Relaxed structures: Cmcm TiSi2(001) on C2/m AlWO4(20-1)

3 cells of TiSi2(001) on 2 of AlWO4(20-1), with [1-10] along [1-12]; the film is strained by +3.0% and −2.1% in the plane and −0.2% along its normal. The learned potential PET-MAD placed the film on the substrate, for up to three pairs of terminations. DFT then relaxed up to 6 Å on each side of the interface, with the rest of the substrate held and the rest of the film rigid, and the same atoms of each slab alone.

The interface (28 Al, 112 O, 42 Si, 21 Ti and 28 W atoms), relaxed in r2SCAN+rVV10:
231
Lattice="-2.8548 6.3002 0 -8.5644 -6.3002 0 0 0 50.4" pbc="T T F"
O -8.562 -6.273 7.677
O -5.707 0.028 7.677
O -8.565 -0.061 7.927
O -2.855 -0.06 7.927
O -10.029 -1.997 9.047
O -7.101 -1.995 9.047
O -4.319 -1.997 9.047
O -4.246 4.305 9.047
O -7.156 -4.365 9.052
W -10.089 -0.036 9.066
W -7.036 -0.036 9.069
W -4.379 -0.036 9.066
W -1.326 -0.036 9.069
O -7.118 1.933 9.051
O -4.301 1.936 9.052
O -1.408 1.933 9.051
Al -8.565 -3.153 9.252
Al -5.71 3.148 9.252
Al -5.71 -3.223 9.413
Al -2.855 3.077 9.413
O -8.565 -0.003 10.423
O -2.855 -0.003 10.423
O -5.711 -0.047 10.547
O -2.856 6.253 10.547
O -8.567 -3.142 11.024
O -5.712 3.159 11.024
O -5.708 -3.193 11.197
O -2.854 3.108 11.197
Al -8.565 0.025 12.349
Al -2.856 0.025 12.349
O -7.178 -5.074 12.441
O -9.964 -1.261 12.445
O -7.165 -1.261 12.444
O -4.254 -1.261 12.445
O -7.098 1.225 12.441
O -4.323 1.226 12.441
O -1.389 1.225 12.441
O -4.311 5.04 12.444
W -9.863 -3.167 12.511
W -7.265 -3.167 12.511
W -7.008 3.133 12.511
W -4.41 3.134 12.511
Al -5.71 -0.058 12.554
Al -2.856 6.242 12.554
O -5.71 -3.154 13.79
O -2.855 3.146 13.79
O -8.564 -3.188 13.979
O -5.71 3.112 13.979
O -8.564 0.006 14.28
O -2.855 0.006 14.28
O -5.71 -0.028 14.469
O -2.855 6.273 14.469
Al -5.71 -3.134 15.663
Al -2.855 3.166 15.663
O -7.116 -4.414 15.772
O -9.971 -1.914 15.762
O -7.158 -1.914 15.762
O -4.261 -1.914 15.762
W -9.867 -0.014 15.767
W -7.262 -0.014 15.767
W -4.157 -0.014 15.767
W -1.552 -0.014 15.767
O -7.158 1.886 15.772
O -4.261 1.886 15.772
O -1.448 1.886 15.772
O -4.303 4.386 15.762
Al -8.564 -3.194 15.871
Al -5.71 3.106 15.871
O -5.71 -0.001 17.065
O 0 -0.001 17.065
O -8.564 -0.035 17.254
O -2.855 -0.035 17.254
O -5.71 -3.14 17.555
O -2.855 3.16 17.555
O -8.564 -3.174 17.744
O -5.71 3.126 17.744
Al -8.564 -6.281 18.938
Al -5.71 0.02 18.938
O -7.116 -5.061 19.037
W -7.012 -3.161 19.042
W -4.407 -3.161 19.042
O -10.013 -1.26 19.047
O -7.116 -1.26 19.047
O -4.303 -1.26 19.047
O -7.158 1.239 19.037
O -4.261 1.239 19.037
O -1.448 1.239 19.037
W -4.157 3.14 19.042
W -1.552 3.14 19.042
O -4.261 5.04 19.047
Al -8.564 -0.041 19.146
Al -2.855 -0.041 19.146
O -8.564 -3.147 20.34
O -5.71 3.153 20.34
O -5.71 -3.181 20.529
O -2.855 3.119 20.529
O -8.564 -6.287 20.83
O -5.71 0.014 20.83
O -8.564 -0.021 21.019
O -2.855 -0.021 21.019
Al -8.564 -3.127 22.213
Al -5.71 3.173 22.213
O -7.158 -4.407 22.322
O -10.013 -1.907 22.312
O -7.116 -1.907 22.312
O -4.303 -1.907 22.312
W -10.117 -0.007 22.317
W -7.012 -0.007 22.317
W -4.407 -0.007 22.317
W -1.302 -0.007 22.317
O -7.116 1.893 22.322
O -4.303 1.893 22.322
O -1.407 1.893 22.322
O -4.261 4.393 22.312
Al -5.71 -3.187 22.421
Al -2.855 3.113 22.421
O -8.564 0.006 23.616
O -2.855 0.006 23.616
O -5.71 -0.028 23.804
O -2.855 6.273 23.804
O -8.564 -3.133 24.105
O -5.71 3.167 24.105
O -5.71 -3.167 24.294
O -2.855 3.133 24.294
Al -8.567 0.029 25.498
Al -2.852 0.029 25.491
O -7.159 -5.052 25.599
W -9.86 -3.156 25.579
W -7.262 -3.154 25.585
O -9.967 -1.258 25.613
O -7.165 -1.257 25.613
O -4.263 -1.256 25.615
O -7.123 1.249 25.599
O -4.302 1.248 25.598
O -1.4 1.248 25.595
W -7.006 3.147 25.592
W -4.418 3.145 25.586
O -4.299 5.042 25.615
Al -5.714 -0.033 25.723
Al -2.851 6.263 25.73
O -5.717 -3.132 26.905
O -2.846 3.163 26.882
O -8.563 -3.195 27.088
O -5.711 3.107 27.099
O -8.577 0.031 27.404
O -2.84 0.03 27.377
O -11.405 -0.011 27.612
O -5.726 -0.003 27.593
Al -5.721 -3.079 28.723
Al -2.837 3.198 28.673
Al -8.563 -3.202 28.91
W -9.809 0.01 28.935
W -7.332 0.034 28.919
W -4.115 0.007 28.878
W -1.589 -0.023 28.908
Al -5.71 3.102 28.945
O -4.278 -1.93 29.038
O -4.195 1.956 29.036
O -4.293 4.342 29
O -7.096 -4.342 29.099
O -9.951 -1.964 29.053
O -7.171 -1.938 29.073
O -1.474 1.935 29.077
O -7.209 1.984 29.067
O -5.702 0.123 30.195
O -2.871 6.205 30.31
O -2.861 -0.094 30.483
O -8.553 0.088 30.66
Si -2.713 5.351 31.831
Si -5.549 3.194 31.919
Ti -5.704 0.53 32.05
Si -8.803 1.269 31.986
Si -8.663 -4.069 32.079
Si -6.006 -2.17 32.102
Si -3.02 0.106 32.148
Ti -8.649 -1.519 32.155
Ti -2.841 2.768 32.201
Si -4.465 -1.049 33.706
Si -1.529 1.128 33.727
Si -7.562 0.024 33.758
Ti -10.344 0.59 33.849
Si -4.696 2.115 33.804
Ti -7.478 2.685 33.767
Ti -4.57 4.807 33.787
Si -7.355 -3.068 33.87
Si -10.397 -2.074 33.866
Si -3.026 0.039 35.544
Si -8.76 -4.153 35.624
Si -5.872 -2.043 35.605
Ti -8.575 -1.531 35.621
Ti -5.716 0.552 35.572
Si -8.534 1.189 35.591
Ti -2.864 2.655 35.599
Si -5.681 3.299 35.59
Si -2.843 5.399 35.622
Si -7.314 -3.087 37.379
Si -10.366 -2.121 37.379
Si -4.459 -0.987 37.379
Si -7.511 -0.021 37.379
Ti -10.346 0.607 37.38
Si -1.604 1.113 37.379
Si -4.656 2.079 37.379
Ti -7.492 2.707 37.38
Ti -4.637 4.807 37.38
Si -8.746 -4.155 39.131
Si -5.891 -2.055 39.131
Ti -8.559 -1.555 39.107
Si -3.036 0.045 39.131
Ti -5.704 0.546 39.107
Si -8.559 1.208 39.135
Ti -2.849 2.646 39.107
Si -5.704 3.308 39.135
Si -2.849 5.408 39.135
Si -7.324 -3.089 40.945
Si -10.366 -2.121 40.883
Si -4.469 -0.989 40.945
Si -7.511 -0.021 40.883
Ti -10.325 0.6 40.915
Si -1.615 1.111 40.945
Si -4.657 2.079 40.883
Ti -7.47 2.7 40.915
Ti -4.615 4.8 40.915
Si -8.773 -4.164 42.644
Si -5.918 -2.064 42.644
Ti -8.573 -1.529 42.597
Si -3.064 0.036 42.644
Ti -5.718 0.571 42.597
Ti -2.863 2.671 42.597
Si -8.351 1.073 42.797
Si -5.496 3.173 42.797
Si -2.641 5.273 42.797

The strained slab of Cmcm TiSi2(001) alone (42 Si and 21 Ti atoms), relaxed in r2SCAN+rVV10:
63
Lattice="-2.8548 6.3002 0 -8.5644 -6.3002 0 0 0 24" pbc="T T F"
Si -8.361 1.052 6.558
Si -5.506 3.153 6.558
Si -2.652 5.252 6.558
Si -8.765 -4.187 6.674
Si -5.91 -2.086 6.674
Si -3.055 0.013 6.674
Ti -8.572 -1.55 6.755
Ti -5.717 0.551 6.755
Ti -2.863 2.65 6.755
Si -7.305 -3.13 8.366
Si -4.45 -1.03 8.366
Ti -10.303 0.565 8.418
Si -1.595 1.07 8.366
Ti -7.448 2.665 8.418
Ti -4.593 4.766 8.418
Si -10.368 -2.143 8.455
Si -7.513 -0.043 8.455
Si -4.658 2.057 8.455
Si -8.73 -4.183 10.204
Si -5.875 -2.083 10.204
Ti -8.561 -1.57 10.234
Si -3.021 0.017 10.204
Ti -5.707 0.53 10.234
Si -8.525 1.171 10.219
Ti -2.852 2.631 10.234
Si -5.67 3.272 10.218
Si -2.815 5.372 10.218
Si -7.304 -3.11 12.003
Si -10.356 -2.144 12.003
Si -4.449 -1.01 12.003
Si -7.501 -0.044 12.003
Ti -10.337 0.584 12.003
Si -1.595 1.09 12.003
Si -4.646 2.056 12.003
Ti -7.482 2.684 12.003
Ti -4.627 4.784 12.003
Ti -8.55 -1.578 13.731
Ti -5.695 0.523 13.731
Ti -2.84 2.623 13.731
Si -8.736 -4.178 13.755
Si -5.881 -2.078 13.755
Si -3.026 0.022 13.755
Si -8.549 1.185 13.759
Si -5.694 3.285 13.759
Si -2.84 5.385 13.759
Si -10.357 -2.144 15.507
Si -7.502 -0.044 15.507
Ti -10.315 0.577 15.539
Si -4.647 2.056 15.507
Ti -7.46 2.677 15.539
Ti -4.606 4.777 15.539
Si -7.315 -3.112 15.569
Si -4.46 -1.012 15.569
Si -1.605 1.088 15.569
Ti -8.563 -1.552 17.221
Ti -5.709 0.548 17.221
Ti -2.854 2.648 17.221
Si -8.764 -4.187 17.268
Si -5.909 -2.087 17.268
Si -3.054 0.013 17.268
Si -8.341 1.05 17.421
Si -5.486 3.15 17.421
Si -2.631 5.25 17.421
